Computed properties of Na4MgTe2Cl2 (I4/mmm)

The formula and the starting structure were drawn at random, so another structure may well be more stable.

PBE: plane-wave DFT (our DFT code), gave the structure
HSEsol: hybrid DFT (VASP), at the PBE geometry
PET-OMat-S+D3(BJ): machine-learned potential, relaxed for itself
r2SCAN: meta-GGA DFT (our DFT code), relaxed for itself

Computing times, on virtual CPUs of a shared Intel Xeon (Granite Rapids) server
Method | k-points | One run
PBE (our DFT code) | 5×5×5 | 38 s on 1 CPU
r2SCAN (our DFT code) | 5×5×5 | 23 s on 1 CPU
HSEsol (VASP) | 3×3×3 | not given
PET-OMat-S+D3(BJ) | n/a | under 1 s on 1 CPU
One run is the wall time to compute the 9-atom cell from scratch, at fixed geometry with those k-points, plus any analysis of its bands, orbitals and charges, which differs between methods.

The HSEsol k-mesh misses a band edge, which was reached by a step of 0.37 eV along the PBE bands. Spin-orbit coupling is left out of the properties listed below, though the crystal holds Te.

Band gap (eV): PBE gives 0.73, HSEsol gives 1.42, r2SCAN gives 1.35
Formation energy (eV/atom): PBE gives −1.189, PET-OMat-S+D3(BJ) gives −1.308, r2SCAN gives −1.395
Volume per atom (Å³): PBE gives 26.41, PET-OMat-S+D3(BJ) gives 24.71, r2SCAN gives 25.67
Bulk modulus (GPa): PBE gives 25, PET-OMat-S+D3(BJ) gives 32, r2SCAN gives 29
Harmonic-mean electron mass (m_e): PBE gives 0.344, r2SCAN gives 0.374
Harmonic-mean hole mass (m_e): PBE gives 0.54, r2SCAN gives 0.55
Shear modulus (GPa): PBE gives 13, PET-OMat-S+D3(BJ) gives 18, r2SCAN gives 16

In PBE the gap is indirect; the valence edge is mainly Te p; the conduction edge is mainly Mg s.

At 0 K, PBE finds no imaginary vibration at the zone centre.

The crystal is tetragonal, I4/mmm (No. 139), with a = 5.891 Å, c = 13.699 Å. Its sites are Na 4e (0, 0, 0.0975), 4d (0, 1/2, 1/4); Mg 2b (0, 0, 1/2); Cl 4e (0, 0, 0.2869); Te 4c (0, 1/2, 0). Mg has 2 Cl at 2.92 and 4 Te at 2.95 Å.